Relaxed point defects in Ge3F8 (P21/c)

Each is one defect in a periodic cell, named by the atoms that it adds and removes. Nearby atoms may have rearranged, and its site needn't be the most stable one. Unless it was free, the lattice is the bulk crystal's, which may come from another functional.

Se in place of one Ge atom (F64Ge23Se, charge +1, atomic moments summing to 0.8 μB), loosely relaxed in HSE06:
88
Lattice="0 -10.077 0 9.7193 -5.0385 -0.0039 0.1651 0 11.6969" pbc="T T T"
Ge 4.835 -10.093 0.024
F 6.337 -4.082 0.393
F 6.276 -9.141 0.48
F 0.947 -6.429 0.494
F 1.434 -3.935 0.454
F 1.413 -9.111 0.611
F 5.664 -6.56 0.619
F 5.646 -11.625 0.673
F 0.855 -1.439 0.788
F 4.131 -4.699 1.529
F 9.047 -9.836 1.614
F 4.131 -9.829 1.681
Ge 2.267 -2.584 1.703
Ge 7.112 -12.144 1.963
Ge 7.044 -7.192 1.957
Ge 2.283 -7.024 2.001
F 9.054 -4.84 2.382
F 0.711 -7.583 2.79
F 6.535 -10.507 2.903
F 6.491 -5.498 2.888
F 1.828 -5.278 2.885
F 5.674 -2.955 2.945
F 0.807 -2.94 2.904
F 5.586 -7.99 2.954
F 1.633 -10.107 3.143
Ge 5.024 -9.676 3.811
Ge 5.081 -4.6 3.843
Se 0.198 -9.608 3.91
Ge 0.281 -4.629 3.877
F 8.047 -12.377 4.199
F 3.103 -7.397 4.191
F 8.063 -7.3 4.206
F 3.193 -2.21 4.18
F 6.528 -9.13 5.187
F 6.534 -4.098 5.193
F 1.691 -4.047 5.194
F 1.582 -9.114 5.398
F 5.9 -6.652 5.437
F 1.042 -6.594 5.444
F 5.909 -11.698 5.484
F 1.04 -1.598 5.452
Ge 7.356 -12.649 5.84
Ge 7.339 -7.624 5.82
Ge 2.525 -2.513 5.811
Ge 2.476 -7.564 5.876
F 8.798 -13.635 6.225
F 3.963 -3.474 6.235
F 8.795 -8.55 6.275
F 3.919 -8.519 6.286
F 3.352 -6.029 6.424
F 3.306 -11.056 6.489
F 8.185 -11.132 6.496
F 8.132 -6.073 6.507
F 6.724 -12.959 7.524
F 6.663 -7.888 7.498
F 1.837 -2.813 7.481
F 1.817 -7.724 7.55
Ge 9.621 -5.552 7.719
Ge 4.809 -5.485 7.727
Ge 4.753 -10.466 7.781
Ge 9.646 -10.528 7.764
F 4.228 -12.168 8.678
F 9.102 -12.178 8.734
F 4.27 -7.143 8.707
F 3.349 -4.644 8.704
F 8.169 -9.693 8.768
F 3.335 -9.623 8.791
F 9.021 -7.147 8.766
F 8.292 -4.63 8.837
Ge 7.616 -13.039 9.626
Ge 7.526 -8.068 9.609
Ge 2.766 -2.98 9.561
Ge 2.824 -7.917 9.715
F 1.015 -10.437 10.026
F 5.82 -5.317 10
F 0.883 -5.133 10.025
F 5.719 -10.36 10.088
F 4.257 -3.509 10.939
F 9.176 -13.614 11.123
F 4.202 -8.556 11.079
F 9.019 -8.516 11.086
F 8.447 -11.05 11.21
F 3.632 -5.978 11.155
F 3.551 -11.042 11.311
Ge 0.325 -10.077 11.583
Ge 9.839 -10.047 11.644
F 8.529 -5.887 11.61
Ge 5.065 -5.02 11.612

Se in place of one Ge atom (F64Ge23Se), loosely relaxed in HSE06:
88
Lattice="0 -10.077 0 9.7193 -5.0385 -0.0039 0.1651 0 11.6969" pbc="T T T"
Ge 9.667 -10.194 0.018
Ge 4.847 -5.016 0.026
Ge 4.853 -10.092 0.051
F 1.369 -9.232 0.368
F 6.272 -4.045 0.445
F 0.756 -1.703 0.361
F 6.297 -9.142 0.462
F 1.412 -4.18 0.49
F 5.653 -11.614 0.69
F 0.817 -6.654 0.706
F 5.668 -6.526 0.658
F 8.849 -4.928 1.44
F 8.964 -9.945 1.646
F 4.091 -4.745 1.641
Ge 2.135 -2.423 1.635
F 4.127 -9.812 1.693
Ge 7.139 -12.178 2.043
Ge 2.309 -7.159 1.998
Ge 7.169 -7.073 2.036
F 1.305 -0.757 2.52
F 0.785 -3.146 2.846
F 6.534 -10.493 2.915
F 5.669 -7.955 2.947
F 6.564 -5.441 2.924
F 0.938 -8.166 2.968
F 1.687 -5.593 2.965
F 5.684 -2.956 2.98
Ge 5.08 -9.621 3.849
Ge 5.139 -4.604 3.947
Se 1.227 -9.799 4.035
Ge 0.264 -4.672 3.971
F 3.317 -2.163 4.138
F 8.087 -12.252 4.219
F 8.076 -7.31 4.15
F 3.135 -7.405 4.372
F 1.783 -3.941 5.115
F 6.549 -9.061 5.207
F 6.571 -4.022 5.2
F 1.204 -1.43 5.229
F 5.923 -11.602 5.394
F 5.94 -6.574 5.367
F 1.129 -6.414 5.563
Ge 7.361 -12.545 5.85
Ge 7.376 -7.539 5.812
Ge 2.663 -2.453 5.769
F 1.507 -8.888 5.884
Ge 2.542 -7.399 6.073
F 8.841 -8.476 6.225
F 4.064 -3.41 6.241
F 8.766 -13.488 6.336
F 3.39 -10.983 6.434
F 8.207 -6.012 6.413
F 8.156 -11 6.511
F 3.947 -8.411 6.504
F 3.491 -5.901 6.482
F 1.837 -2.687 7.344
F 6.609 -12.799 7.482
F 6.676 -7.776 7.46
Ge 9.582 -10.471 7.841
F 1.903 -7.369 7.776
Ge 9.6 -5.453 7.8
Ge 4.782 -10.377 7.885
Ge 4.922 -5.48 7.93
F 9.024 -12.159 8.729
F 4.185 -12.106 8.732
F 9.068 -7.176 8.697
F 8.113 -4.634 8.715
F 8.127 -9.661 8.823
F 3.301 -9.584 8.83
F 3.396 -4.561 8.751
F 4.284 -7.086 8.86
Ge 2.77 -2.936 9.638
Ge 7.577 -13.026 9.685
Ge 2.773 -7.906 9.831
Ge 7.636 -7.947 9.759
F 0.837 -10.358 9.938
F 5.69 -10.347 10.08
F 0.885 -5.4 10.12
F 5.73 -5.258 10.067
F 9.034 -13.65 10.931
F 8.395 -6.095 11.04
F 4.164 -3.505 11.041
F 9.051 -8.654 11.069
F 4.212 -8.547 11.131
F 8.413 -11.156 11.254
F 3.565 -11.036 11.31
F 3.576 -5.982 11.263
Ge 9.818 -5.124 11.58

Se in place of one Ge atom (F64Ge23Se, charge -1, atomic moments summing to 0.7 μB), loosely relaxed in HSE06:
88
Lattice="0 -10.077 0 9.7193 -5.0385 -0.0039 0.1651 0 11.6969" pbc="T T T"
Ge 4.868 -10.08 0.043
Ge 4.901 -5.015 -0.003
F 1.39 -9.21 0.393
F 0.902 -6.577 0.449
F 1.407 -4.087 0.449
F 6.338 -4.05 0.417
F 6.314 -9.136 0.47
F 5.726 -6.529 0.646
F 5.659 -11.603 0.706
F 0.716 -1.596 0.675
F 8.812 -4.801 1.376
F 9 -9.922 1.572
F 4.199 -4.735 1.642
F 4.152 -9.772 1.687
Ge 2.124 -2.429 1.858
Ge 7.133 -12.158 2.039
Ge 7.169 -7.078 2.038
Ge 2.142 -7.21 2.095
F 0.325 -7.133 2.848
F 6.523 -10.481 2.926
F 5.661 -7.955 2.935
F 6.551 -5.437 2.925
F 0.711 -3.069 2.946
F 1.752 -10.81 3.028
F 1.941 -5.297 3.05
F 5.645 -2.938 2.971
Se 0.853 -9.205 3.267
Ge 5.037 -9.612 3.819
Ge 5.049 -4.597 3.854
Ge 0.349 -4.815 3.966
F 7.94 -12.32 4.214
F 8.019 -7.32 4.15
F 3.211 -7.426 4.344
F 3.231 -2.42 4.284
F 6.493 -9.096 5.188
F 6.457 -4.052 5.242
F 5.89 -6.61 5.374
F 1.655 -4.109 5.363
F 5.843 -11.642 5.464
F 1.102 -6.653 5.494
F 1.076 -1.638 5.536
F 1.731 -9.159 5.662
Ge 7.323 -7.576 5.799
Ge 7.287 -12.604 5.863
Ge 2.518 -2.572 5.923
Ge 2.53 -7.625 6.014
F 8.764 -8.524 6.227
F 8.734 -13.548 6.284
F 8.154 -6.023 6.392
F 3.951 -3.531 6.394
F 3.355 -11.112 6.54
F 8.116 -11.067 6.48
F 4.025 -8.498 6.491
F 3.364 -6.044 6.529
F 6.598 -12.86 7.518
F 6.644 -7.793 7.457
Ge 9.598 -5.427 7.612
F 1.841 -2.81 7.603
F 1.847 -7.649 7.706
Ge 4.76 -10.455 7.845
Ge 9.582 -10.489 7.781
Ge 4.795 -5.468 7.834
F 9.054 -7.139 8.633
F 9.021 -12.15 8.688
F 8.154 -4.622 8.672
F 4.198 -12.149 8.794
F 3.323 -9.625 8.846
F 8.155 -9.638 8.757
F 4.247 -7.112 8.833
F 3.355 -4.623 8.823
Ge 7.606 -13.066 9.663
Ge 7.646 -7.916 9.684
Ge 2.749 -2.946 9.697
Ge 2.782 -7.937 9.802
F 5.777 -5.274 10.05
F 0.874 -5.238 9.989
F 0.953 -0.425 10.016
F 5.727 -10.361 10.099
F 9.151 -13.651 10.826
F 9.055 -8.585 11.026
F 8.433 -6.078 11.039
F 4.238 -8.542 11.106
F 4.234 -3.501 11.06
F 8.443 -11.102 11.17
F 3.58 -11.025 11.337
F 3.631 -5.979 11.272
Ge 9.863 -10.133 11.632
Ge 9.857 -5.119 11.561

Se in place of one Ge atom (F64Ge23Se, charge -2), loosely relaxed in HSE06:
88
Lattice="0 -10.077 0 9.7193 -5.0385 -0.0039 0.1651 0 11.6969" pbc="T T T"
Ge 0.063 -5.003 0.013
F 6.392 -9.264 0.347
F 1.644 -9.123 0.267
F 5.91 -6.602 0.408
F 6.373 -4.075 0.398
F 1.06 -6.466 0.529
F 1.448 -3.96 0.481
F 5.662 -11.681 0.674
F 0.659 -1.356 0.789
F 8.937 -14.262 0.964
F 4.158 -9.807 1.561
F 9.098 -9.917 1.659
F 4.327 -4.958 1.652
Ge 7.115 -12.135 2.038
Ge 2.286 -7.04 2.073
Ge 2.102 -2.066 2.175
Ge 8.163 -6.688 2.405
F 6.483 -10.502 2.892
F 0.645 -2.844 2.94
F 5.544 -7.999 2.995
F 0.64 -7.173 2.959
F 6.733 -5.348 3.049
F 2.033 -5.243 2.975
F 5.631 -2.959 2.973
F 1.406 -10.413 3.08
Ge 4.937 -9.532 3.688
Se 9.388 -5 3.679
Ge 5.134 -4.672 3.821
Ge 0.364 -5.277 3.992
F 7.936 -7.627 4.21
F 7.959 -12.225 4.278
F 3.109 -7.371 4.295
F 3.034 -2.308 4.267
F 6.352 -9.167 5.343
F 1.624 -4.149 5.346
F 6.51 -4.045 5.277
F 5.872 -6.627 5.378
F 5.776 -11.699 5.495
F 1.638 -9.108 5.506
F 1.026 -6.588 5.484
F 0.963 -1.708 5.664
Ge 7.262 -12.565 5.908
Ge 7.205 -7.683 5.892
Ge 2.477 -7.652 5.975
Ge 2.436 -2.633 5.956
F 8.725 -13.481 6.334
F 3.93 -3.538 6.3
F 8.677 -8.575 6.363
F 3.965 -8.532 6.412
F 8.094 -6.105 6.386
F 8.034 -10.999 6.513
F 3.302 -6.08 6.508
F 3.254 -11.157 6.57
F 6.542 -7.776 7.546
Ge 9.578 -5.468 7.534
F 6.587 -12.832 7.575
F 1.782 -7.703 7.643
F 1.829 -2.922 7.64
Ge 4.748 -10.539 7.809
Ge 9.496 -10.296 7.818
Ge 4.791 -5.46 7.822
F 8.941 -12.008 8.635
F 8.114 -4.627 8.578
F 9.057 -7.097 8.652
F 3.354 -9.634 8.797
F 4.278 -7.122 8.762
F 3.371 -4.669 8.835
F 4.2 -2.139 8.778
F 8.132 -9.534 8.884
Ge 7.726 -13.091 9.653
Ge 2.849 -7.943 9.783
Ge 2.816 -2.988 9.829
Ge 7.69 -7.734 9.889
F 5.794 -5.232 9.939
F 5.773 -10.51 10.011
F 0.906 -5.144 10.042
F 1.183 -0.588 10.005
F 9.587 -13.612 10.326
F 8.581 -5.901 10.946
F 4.355 -8.6 10.96
F 9.076 -8.497 11.141
F 4.263 -3.606 11.121
F 3.632 -11.093 11.24
F 3.699 -6.062 11.233
F 8.593 -11.103 11.257
Ge 0.347 -9.996 11.424
Ge 5.095 -10.152 11.645
Ge 5.188 -5.148 11.668

Se in place of one Ge atom (F64Ge23Se, charge -3, atomic moments summing to 0.7 μB), loosely relaxed in HSE06:
88
Lattice="0 -10.077 0 9.7193 -5.0385 -0.0039 0.1651 0 11.6969" pbc="T T T"
Ge 0.048 -10.045 0.018
F 1.091 -6.564 0.303
F 1.591 -4.033 0.267
F 6.412 -4.019 0.321
F 6.434 -9.144 0.398
F 1.49 -9.112 0.521
F 5.772 -6.53 0.471
F 5.775 -11.585 0.59
F 0.825 -1.507 0.643
F 9.286 -9.998 1.512
F 4.261 -4.692 1.533
F 8.936 -4.74 1.545
F 4.254 -9.759 1.612
Ge 7.139 -12.181 2.094
Ge 2.177 -7.325 2.056
Ge 2.343 -1.899 2.11
Ge 7.613 -7.355 2.181
F 2.003 -5.428 2.718
F 0.549 -7.521 2.771
F 5.552 -12.918 2.897
F 1.721 -10.528 2.928
F 6.437 -10.542 2.904
F 5.792 -7.906 2.924
F 6.407 -5.258 2.875
F 0.925 -3.032 2.94
F 8.197 -8.766 3.303
Ge 0.36 -4.803 3.646
Ge 4.884 -4.575 3.596
Ge 5.083 -9.459 3.818
F 7.932 -12.283 4.223
F 3.072 -7.373 4.312
Se 8.466 -6.083 4.263
F 3.24 -2.243 4.319
F 6.502 -8.921 5.174
F 6.384 -3.955 5.238
F 1.747 -4.096 5.28
F 5.828 -11.531 5.462
F 1.56 -9.151 5.483
F 5.718 -6.519 5.475
F 0.978 -6.636 5.614
F 1.054 -1.649 5.562
Ge 7.23 -12.567 5.867
Ge 7.249 -7.38 5.911
Ge 2.498 -2.587 5.931
Ge 2.374 -7.686 5.96
F 8.668 -13.522 6.338
F 8.722 -8.358 6.309
F 3.903 -8.542 6.385
F 3.97 -3.506 6.379
F 8.075 -11.003 6.467
F 3.292 -11.109 6.601
F 3.221 -6.096 6.578
F 7.796 -5.876 7.035
F 6.57 -12.773 7.528
F 6.51 -7.873 7.47
F 1.825 -2.868 7.589
Ge 9.557 -10.316 7.659
F 1.792 -7.841 7.699
Ge 4.731 -5.451 7.717
Ge 9.527 -5.261 7.693
Ge 4.778 -10.458 7.784
F 9.082 -11.996 8.692
F 4.26 -12.12 8.767
F 3.371 -9.635 8.841
F 8.214 -9.507 8.773
F 4.22 -7.114 8.77
F 9.189 -7.037 8.806
F 3.385 -4.571 8.809
F 8.325 -4.378 8.898
Ge 7.736 -12.809 9.831
Ge 2.802 -7.956 9.753
Ge 7.768 -7.779 9.824
F 0.972 -5.164 9.841
Ge 2.847 -2.913 9.77
F 5.857 -5.225 9.917
F 5.818 -10.329 10.019
F 0.984 -10.226 10.094
F 4.327 -8.526 11.041
F 4.351 -3.474 10.977
F 9.172 -13.49 11.062
F 8.601 -11.001 11.118
F 9.174 -8.536 11.061
F 8.522 -5.966 11.118
F 3.686 -5.917 11.15
F 3.671 -10.993 11.258
Ge 0.378 -5.056 11.533
Ge 5.18 -5.05 11.587
Ge 5.134 -10.055 11.668

Se in place of one Ge atom (F64Ge23Se, charge -4), loosely relaxed in HSE06:
88
Lattice="0 -10.077 0 9.7193 -5.0385 -0.0039 0.1651 0 11.6969" pbc="T T T"
Ge 0.069 -10.033 0.027
F 1.111 -6.553 0.301
F 1.606 -4.02 0.284
F 6.408 -4.018 0.276
F 6.426 -9.148 0.38
F 5.748 -6.536 0.414
F 1.511 -9.103 0.537
F 5.762 -11.588 0.581
F 0.854 -1.497 0.653
F 9.311 -10.012 1.527
F 4.215 -4.673 1.462
F 4.244 -9.748 1.604
F 8.964 -4.746 1.563
Ge 7.103 -12.182 2.089
Ge 2.18 -7.297 2.083
Ge 2.369 -1.894 2.101
Ge 7.702 -7.217 2.338
F 2.007 -5.44 2.711
F 6.354 -5.201 2.693
F 0.547 -7.527 2.775
F 5.5 -12.9 2.875
F 6.408 -10.55 2.893
F 1.782 -10.522 2.935
F 0.957 -3.046 2.913
F 5.768 -7.886 2.975
F 8.2 -8.827 3.302
Ge 4.879 -4.604 3.519
Ge 0.299 -4.755 3.619
Ge 5.074 -9.426 3.822
F 7.91 -12.283 4.221
F 3.04 -7.359 4.324
F 3.27 -2.278 4.326
Se 8.458 -6.135 4.381
F 6.49 -8.964 5.184
F 6.333 -3.946 5.223
F 1.757 -4.095 5.316
F 5.811 -11.531 5.466
F 1.53 -9.142 5.467
F 0.941 -6.637 5.635
F 5.633 -6.577 5.558
F 1.136 -1.628 5.643
Ge 7.199 -12.586 5.854
Ge 7.242 -7.394 5.887
Ge 2.544 -2.606 5.946
Ge 2.34 -7.684 5.969
F 8.646 -13.54 6.33
F 3.865 -8.552 6.381
F 8.718 -8.486 6.402
F 4.005 -3.539 6.391
F 8.046 -11.021 6.465
F 3.368 -11.13 6.604
F 3.181 -6.101 6.599
F 7.737 -5.866 7.129
F 6.56 -12.798 7.523
F 6.538 -7.911 7.464
Ge 9.496 -10.167 7.572
Ge 9.48 -5.234 7.596
F 1.885 -2.889 7.625
F 1.771 -7.874 7.706
Ge 4.749 -5.486 7.677
Ge 4.807 -10.459 7.812
F 9.089 -11.978 8.698
F 4.221 -7.147 8.748
F 4.271 -12.119 8.765
F 3.371 -9.646 8.837
F 8.194 -9.501 8.813
F 9.22 -7.056 8.821
F 3.406 -4.581 8.793
F 8.377 -4.347 8.906
Ge 2.792 -7.96 9.739
Ge 2.835 -2.942 9.727
Ge 7.78 -12.774 9.806
Ge 7.795 -7.738 9.852
F 5.866 -5.238 9.868
F 0.992 -5.136 9.852
F 5.805 -10.331 10.012
F 1.014 -10.223 10.115
F 4.365 -3.475 10.928
F 4.314 -8.524 11.029
F 9.194 -13.48 11.086
F 8.619 -10.991 11.139
F 9.183 -8.525 11.095
F 8.544 -5.954 11.121
F 3.681 -5.916 11.093
F 3.669 -10.99 11.259
Ge 5.181 -5.051 11.539
Ge 0.397 -5.044 11.537
Ge 5.129 -10.048 11.666

Nb in place of one Ge atom (F64Ge23Nb, charge +1), relaxed in r2SCAN+rVV10:
88
Lattice="0 -10.077 0 9.7193 -5.0385 -0.0039 0.1651 0 11.6969" pbc="T T T"
Nb 0.001 -10.076 0
Ge 4.839 -10.074 0.004
Ge 0.001 -5.037 -0.001
F 1.464 -4.107 0.421
F 1.557 -9.075 0.495
F 6.294 -9.144 0.482
F 6.342 -4.11 0.451
F 5.641 -6.597 0.647
F 5.617 -11.632 0.656
F 0.795 -6.575 0.695
F 0.807 -1.608 0.728
F 4.111 -9.814 1.642
F 9.017 -9.756 1.64
F 4.141 -4.762 1.62
F 8.913 -4.698 1.715
Ge 7.102 -12.151 1.915
Ge 7.057 -7.215 1.979
Ge 2.315 -7.033 2.018
Ge 2.384 -2.138 2.199
F 1.696 -10.524 2.927
F 6.536 -10.505 2.89
F 6.534 -5.507 2.893
F 1.699 -5.417 2.944
F 5.692 -2.956 2.933
F 0.898 -7.999 2.964
F 5.617 -8.006 2.958
F 0.839 -2.938 3.015
Ge 5.087 -9.696 3.883
Ge 0.213 -4.602 3.898
Ge 5.135 -4.623 3.868
Ge 0.31 -9.596 3.996
F 8.134 -12.333 4.165
F 3.256 -7.253 4.224
F 8.058 -7.328 4.186
F 3.195 -2.24 4.228
F 1.772 -9.096 5.227
F 6.545 -9.137 5.181
F 6.603 -4.068 5.178
F 1.682 -4.046 5.24
F 5.937 -11.672 5.376
F 1.081 -6.619 5.409
F 5.894 -6.627 5.382
F 1.045 -1.553 5.423
Ge 7.406 -12.593 5.789
Ge 7.331 -7.592 5.822
Ge 2.556 -7.52 5.87
Ge 2.48 -2.519 5.903
F 8.842 -13.559 6.269
F 3.993 -8.484 6.309
F 8.805 -8.493 6.284
F 3.95 -3.44 6.315
F 8.205 -11.066 6.452
F 3.285 -11.044 6.513
F 3.341 -5.975 6.511
F 8.115 -6.016 6.464
F 6.691 -12.872 7.464
F 6.63 -7.858 7.468
F 1.829 -7.785 7.506
F 1.753 -2.778 7.528
Ge 9.576 -5.515 7.696
Ge 4.753 -10.49 7.824
Ge 9.674 -10.511 7.794
Ge 4.8 -5.415 7.81
F 9.049 -12.174 8.677
F 8.187 -9.695 8.747
F 4.268 -7.105 8.733
F 8.988 -7.112 8.729
F 4.194 -12.156 8.759
F 3.354 -9.605 8.798
F 3.349 -4.606 8.802
F 8.19 -4.588 8.764
Ge 7.504 -12.973 9.496
Ge 7.571 -8.079 9.674
Ge 2.829 -7.898 9.713
Ge 2.784 -2.961 9.777
F 0.973 -10.413 9.977
F 5.774 -5.297 10.049
F 5.746 -10.351 10.072
F 0.869 -5.357 10.052
F 9.078 -13.505 10.963
F 4.246 -8.515 11.044
F 9.091 -8.537 10.997
F 4.267 -3.48 11.037
F 3.543 -11.002 11.24
F 3.592 -5.969 11.209
F 8.328 -6.036 11.199
F 8.422 -11.006 11.271
Ge 5.047 -5.038 11.688

Nb in place of one Ge atom (F64Ge23Nb, charge -1), loosely relaxed in r2SCAN+rVV10:
88
Lattice="0 -10.077 0 9.7193 -5.0385 -0.0039 0.1651 0 11.6969" pbc="T T T"
Ge 4.791 -10.155 0.01
Ge 0.037 -5 0.059
F 6.307 -4.16 0.396
F 6.247 -9.22 0.465
F 1.614 -9.085 0.534
F 5.628 -6.635 0.534
F 1.496 -4.073 0.526
F 5.52 -11.693 0.613
F 0.851 -6.541 0.74
F 0.832 -1.596 0.743
F 4.072 -4.823 1.503
F 4.017 -9.868 1.602
F 9.055 -9.774 1.726
F 8.967 -4.685 1.722
Ge 7.021 -7.253 1.947
Ge 7.163 -12.268 1.998
Ge 2.395 -7.019 2.038
Ge 2.389 -2.106 2.174
F 6.498 -5.524 2.808
F 6.541 -10.615 2.927
F 1.682 -10.543 2.903
F 0.959 -7.991 2.935
F 5.639 -7.981 2.872
F 5.651 -3.021 2.91
F 1.719 -5.414 2.976
F 0.841 -2.937 3.023
F 8.153 -12.561 3.778
Ge 5.07 -4.727 3.836
Ge 0.274 -9.549 3.943
Ge 0.209 -4.587 3.874
Ge 5.125 -9.934 4.097
F 3.269 -7.23 4.193
F 8.069 -7.225 4.209
F 3.155 -2.198 4.252
F 6.678 -9.156 5.148
F 1.847 -9.122 5.127
F 6.373 -4.253 5.087
F 5.623 -11.426 5.234
F 1.67 -4.033 5.249
F 1.084 -6.669 5.373
F 5.836 -6.728 5.373
F 1.008 -1.532 5.434
Ge 7.375 -12.58 5.737
Ge 2.568 -7.557 5.83
Ge 7.343 -7.562 5.832
Ge 2.44 -2.496 5.923
F 9.202 -13.868 6.311
F 4.015 -8.505 6.271
F 8.87 -8.348 6.302
F 3.925 -3.411 6.315
F 8.415 -10.821 6.463
F 3.325 -5.999 6.484
F 7.99 -5.956 6.518
F 3.216 -11.029 6.558
F 1.846 -7.858 7.456
F 6.621 -7.919 7.452
Ge 9.561 -5.217 7.53
F 1.725 -2.806 7.54
Ge 9.681 -10.414 7.769
Ge 4.79 -5.416 7.783
F 6.498 -12.609 7.895
Ge 4.764 -10.531 7.891
F 9.026 -12.09 8.656
F 4.258 -7.115 8.697
F 3.326 -4.621 8.747
F 8.183 -4.439 8.707
F 8.2 -9.667 8.816
F 3.351 -9.585 8.802
F 8.934 -7.144 8.839
F 4.055 -2.068 8.771
Ge 7.438 -12.828 9.521
Ge 7.588 -8.032 9.691
Ge 2.835 -7.902 9.722
Ge 2.679 -3.004 9.764
F 1.036 -10.43 10.008
F 5.673 -10.414 10.036
F 5.756 -5.303 9.956
F 0.954 -5.292 10.146
F 9.265 -13.434 11.015
F 4.225 -8.564 11.023
F 4.224 -3.528 10.962
F 9.116 -8.503 11.113
F 3.583 -6.024 11.101
F 3.473 -11.042 11.187
F 8.343 -5.953 11.2
F 8.476 -10.964 11.317
Ge 5.032 -5.077 11.606
Nb 0.208 -10.047 11.677

Nb in place of one Ge atom (F64Ge23Nb, charge -3), loosely relaxed in r2SCAN+rVV10:
88
Lattice="0 -10.077 0 9.7193 -5.0385 -0.0039 0.1651 0 11.6969" pbc="T T T"
Nb 9.398 -14.943 0.01
F 7.663 -13.982 0.087
Ge 4.99 -4.899 0.065
F 1.435 -4.037 0.424
F 1.35 -9.179 0.588
F 6.446 -9.239 0.582
F 5.721 -6.879 0.566
F 0.93 -6.528 0.589
F 5.927 -12.065 0.758
F 0.578 -1.547 0.83
F 9.017 -9.889 1.621
Ge 7.015 -7.679 1.635
F 4.166 -10.162 1.787
F 8.927 -4.838 1.92
Ge 2.116 -2.046 1.95
Ge 7.229 -12.296 2.065
Ge 2.546 -6.938 2.154
F 3.852 -5.384 2.187
F 6.526 -10.604 2.929
F 1.638 -10.515 2.95
F 5.498 -8.188 2.856
F 6.417 -5.571 2.914
F 0.799 -8.036 3.022
F 1.527 -5.498 2.965
F 5.749 -3.092 2.989
F 0.714 -2.984 2.972
Ge 4.946 -9.844 3.712
Ge 5.112 -4.794 3.925
Ge 0.123 -4.563 3.912
Ge 0.208 -9.551 3.96
F 8.146 -7.287 4.213
F 3.215 -7.21 4.197
F 3.172 -2.214 4.21
F 8.206 -12.321 4.284
F 1.663 -4.048 5.148
F 6.59 -9.11 5.161
F 1.764 -9.039 5.224
F 6.709 -4.082 5.318
F 0.96 -1.576 5.337
F 5.972 -11.704 5.398
F 1.038 -6.585 5.403
F 5.918 -6.643 5.401
Ge 7.37 -7.602 5.779
Ge 2.432 -2.481 5.845
Ge 7.426 -12.6 5.882
Ge 2.514 -7.487 5.901
F 8.839 -8.518 6.292
F 3.974 -8.444 6.281
F 3.897 -3.358 6.34
F 8.885 -13.506 6.399
F 3.089 -10.998 6.521
F 8.214 -11.011 6.465
F 3.311 -5.977 6.459
F 8.138 -6.048 6.502
F 1.62 -2.82 7.407
F 6.666 -7.91 7.461
F 1.784 -7.754 7.508
F 6.717 -12.788 7.566
Ge 9.784 -10.395 7.672
Ge 4.705 -10.326 7.794
Ge 9.637 -5.568 7.779
Ge 4.895 -5.282 7.998
F 9.147 -12.036 8.554
F 8.339 -9.614 8.697
F 9.001 -7.093 8.652
F 3.372 -9.506 8.824
F 3.378 -4.668 8.767
F 8.231 -4.546 8.816
F 4.202 -11.921 8.913
F 4.441 -7.079 8.87
F 5.989 -9.683 9.42
Ge 7.327 -8.164 9.511
Ge 7.73 -12.843 9.556
F 5.777 -5.047 9.87
Ge 2.94 -7.603 9.973
F 0.907 -5.317 10.013
Ge 2.655 -2.576 9.978
F 0.707 -0.536 10.111
F 9.675 -13.362 10.499
F 9.014 -8.662 11.048
F 4.038 -3.326 11.023
F 2.93 -11.226 11.23
F 8.492 -11.147 11.237
F 4.059 -8.508 11.216
F 3.671 -5.959 11.222
F 8.284 -6.256 11.343
Ge 4.997 -10.338 11.601
Ge 0.194 -5.071 11.66

Nb in place of one Ge atom (F64Ge23Nb, charge -2, atomic moments summing to 1 μB), loosely relaxed in r2SCAN+rVV10:
88
Lattice="0 -10.077 0 9.7193 -5.0385 -0.0039 0.1651 0 11.6969" pbc="T T T"
Ge 4.798 -9.984 0.047
Nb 0.019 -0.036 0.034
F 1.618 -9.085 0.396
F 1.519 -4.155 0.387
F 6.682 -8.875 0.461
F 6.357 -4.208 0.469
F 5.833 -11.747 0.62
F 5.549 -6.651 0.665
F 0.745 -6.576 0.683
F 0.887 -1.684 0.758
F 9.043 -9.684 1.593
F 4.122 -4.766 1.615
Ge 7.049 -7.51 1.762
Ge 7.111 -12.252 1.903
F 8.96 -4.747 1.872
Ge 2.269 -7.026 2.033
Ge 2.475 -2.056 2.211
F 3.977 -10.563 2.391
F 5.575 -8.231 2.791
F 6.561 -10.605 2.912
F 1.548 -10.54 2.932
F 0.833 -7.983 2.906
F 1.667 -5.417 2.92
F 5.683 -2.997 2.947
F 6.479 -5.51 2.961
F 0.815 -2.959 3.073
Ge 5.05 -9.874 3.937
Ge 0.123 -9.62 3.872
Ge 5.149 -4.692 3.884
Ge 0.189 -4.518 3.925
F 3.211 -7.25 4.118
F 8.173 -12.391 4.257
F 8.195 -7.307 4.282
F 3.173 -2.204 4.272
F 1.72 -9.062 5.146
F 6.723 -9.154 5.235
F 6.611 -4.1 5.229
F 1.039 -6.582 5.311
F 1.655 -4.005 5.272
F 5.954 -11.709 5.381
F 5.939 -6.691 5.389
F 1.003 -1.513 5.421
Ge 2.496 -7.519 5.778
Ge 7.404 -12.631 5.861
Ge 7.404 -7.606 5.865
Ge 2.436 -2.451 5.942
F 3.942 -8.432 6.246
F 3.896 -3.408 6.349
F 8.837 -13.576 6.374
F 8.884 -8.497 6.401
F 3.276 -5.942 6.36
F 8.204 -11.087 6.508
F 3.261 -11.014 6.522
F 8.122 -6.03 6.541
F 1.741 -7.751 7.401
F 6.65 -12.87 7.495
F 6.669 -7.883 7.52
F 1.68 -2.703 7.542
Ge 4.687 -5.297 7.716
Ge 9.69 -10.526 7.816
Ge 9.646 -5.469 7.808
Ge 4.821 -10.448 7.969
F 4.183 -7.036 8.537
F 9.052 -12.174 8.726
F 3.32 -9.574 8.748
F 3.313 -4.624 8.722
F 4.162 -12.101 8.785
F 8.211 -9.694 8.768
F 9.003 -7.096 8.75
F 8.199 -4.592 8.843
Ge 7.579 -12.993 9.686
Ge 7.578 -8.048 9.653
Ge 2.818 -7.787 9.658
F 0.915 -10.421 9.861
F 5.703 -10.3 9.96
F 0.87 -5.406 10.029
Ge 2.762 -2.686 10.022
F 5.759 -5.375 10.072
F 4.286 -8.245 10.703
F 9.204 -8.51 10.918
F 8.98 -13.459 10.995
F 4.332 -3.473 11.038
F 3.326 -11.254 11.091
F 8.411 -10.94 11.244
F 3.519 -5.901 11.206
F 8.308 -6.088 11.298
Ge 5.026 -5.069 11.688
Ge 0.188 -5.019 11.664
